Relaxed structures: C2/m TaAs2(20-1) on Fm-3m ZrC(100)

2 cells of TaAs2(20-1) on 4 of ZrC(100), with [010] along [011]; the film is strained by −2.2% and −2.3% in the plane and +1.1% along its normal. The learned potential PET-MAD placed the film on the substrate, for up to three pairs of terminations. DFT then relaxed up to 6 Å on each side of the interface, with the rest of the substrate held and the rest of the film rigid, and the same atoms of each slab alone.

The interface (24 As, 20 C, 12 Ta and 20 Zr atoms), relaxed in r2SCAN+rVV10:
76
Lattice="3.3272 0 0 0 13.3087 0 0 0 38.4" pbc="T T F"
C 1.662 1.66 7.413
C 1.662 4.988 7.413
C 1.662 8.315 7.413
C 1.662 11.642 7.413
Zr 3.324 -0.001 7.488
Zr 3.324 3.326 7.488
Zr 3.324 6.654 7.488
Zr 3.324 9.981 7.488
C 3.324 3.325 9.743
C 3.324 6.653 9.743
C 3.324 9.98 9.743
C 3.324 13.307 9.743
Zr 1.662 1.665 9.781
Zr 1.662 4.992 9.781
Zr 1.662 8.319 9.781
Zr 1.662 11.646 9.781
Zr 0 0 12.102
C 1.664 1.664 12.102
Zr 0 3.327 12.102
C 1.664 4.991 12.102
Zr 0 6.654 12.102
C 1.664 8.318 12.102
Zr 0 9.982 12.102
C 1.664 11.645 12.102
Zr 1.644 1.657 14.429
Zr 1.685 5.002 14.428
Zr 1.681 8.311 14.429
Zr 1.641 11.656 14.429
C 3.298 0 14.489
C 0.006 3.326 14.471
C 0.028 6.654 14.489
C 3.32 9.981 14.472
Zr 0 3.327 16.674
Zr 3.325 9.982 16.675
C 1.631 1.697 16.802
C 1.717 4.976 16.794
Zr 0.034 6.645 16.758
C 1.694 8.351 16.803
C 1.606 11.629 16.794
Zr 3.293 13.301 16.758
As 0.987 1.74 18.825
As 2.282 4.908 18.828
As 2.311 8.388 18.822
As 1.019 11.561 18.831
Ta 2.642 0.002 19.87
Ta 0.656 6.656 19.873
Ta 0.793 9.461 20.749
Ta 2.503 2.805 20.752
As 0.802 4.652 21.472
As 2.494 11.308 21.471
As 0.882 0.9 21.715
As 2.414 7.557 21.715
As 2.488 2.523 23.55
As 0.807 9.177 23.55
As 0.818 5.336 23.779
As 2.482 11.991 23.779
Ta 0.815 0.6 24.402
Ta 2.479 7.254 24.402
Ta 0.816 3.352 25.519
Ta 2.48 10.006 25.519
As 2.48 5.267 26.142
As 0.816 11.921 26.142
As 2.481 1.429 26.366
As 0.818 8.083 26.366
As 0.814 3.099 28.215
As 2.477 9.754 28.215
As 2.476 5.904 28.456
As 0.813 12.558 28.456
Ta 2.477 1.161 29.088
Ta 0.814 7.815 29.088
Ta 2.474 3.923 30.149
Ta 0.81 10.578 30.149
As 0.814 5.797 30.868
As 2.477 12.451 30.868
As 0.813 2.042 31.074
As 2.476 8.697 31.074

The strained slab of C2/m TaAs2(20-1) alone (24 As and 12 Ta atoms), relaxed in r2SCAN+rVV10:
36
Lattice="3.3272 0 0 0 13.3087 0 0 0 25.6" pbc="T T F"
As 0.804 2.008 6.696
As 2.468 8.663 6.696
As 2.468 4.84 6.753
As 0.804 11.494 6.753
Ta 2.468 0.075 7.576
Ta 0.804 6.729 7.576
Ta 2.468 2.823 8.677
Ta 0.804 9.478 8.677
As 0.804 4.754 9.251
As 2.468 11.408 9.251
As 0.804 0.888 9.514
As 2.468 7.542 9.514
As 2.469 2.557 11.394
As 0.805 9.211 11.394
As 0.807 5.359 11.616
As 2.471 12.014 11.616
Ta 0.804 0.622 12.239
Ta 2.468 7.277 12.239
Ta 0.805 3.375 13.356
Ta 2.469 10.029 13.356
As 2.469 5.289 13.978
As 0.805 11.944 13.978
As 2.47 1.452 14.203
As 0.807 8.106 14.203
As 0.803 3.122 16.052
As 2.466 9.777 16.052
As 2.465 5.927 16.292
As 0.802 12.581 16.292
Ta 2.466 1.184 16.924
Ta 0.803 7.838 16.924
Ta 2.463 3.946 17.985
Ta 0.799 10.601 17.985
As 0.803 5.82 18.705
As 2.466 12.474 18.705
As 0.802 2.065 18.91
As 2.465 8.72 18.91
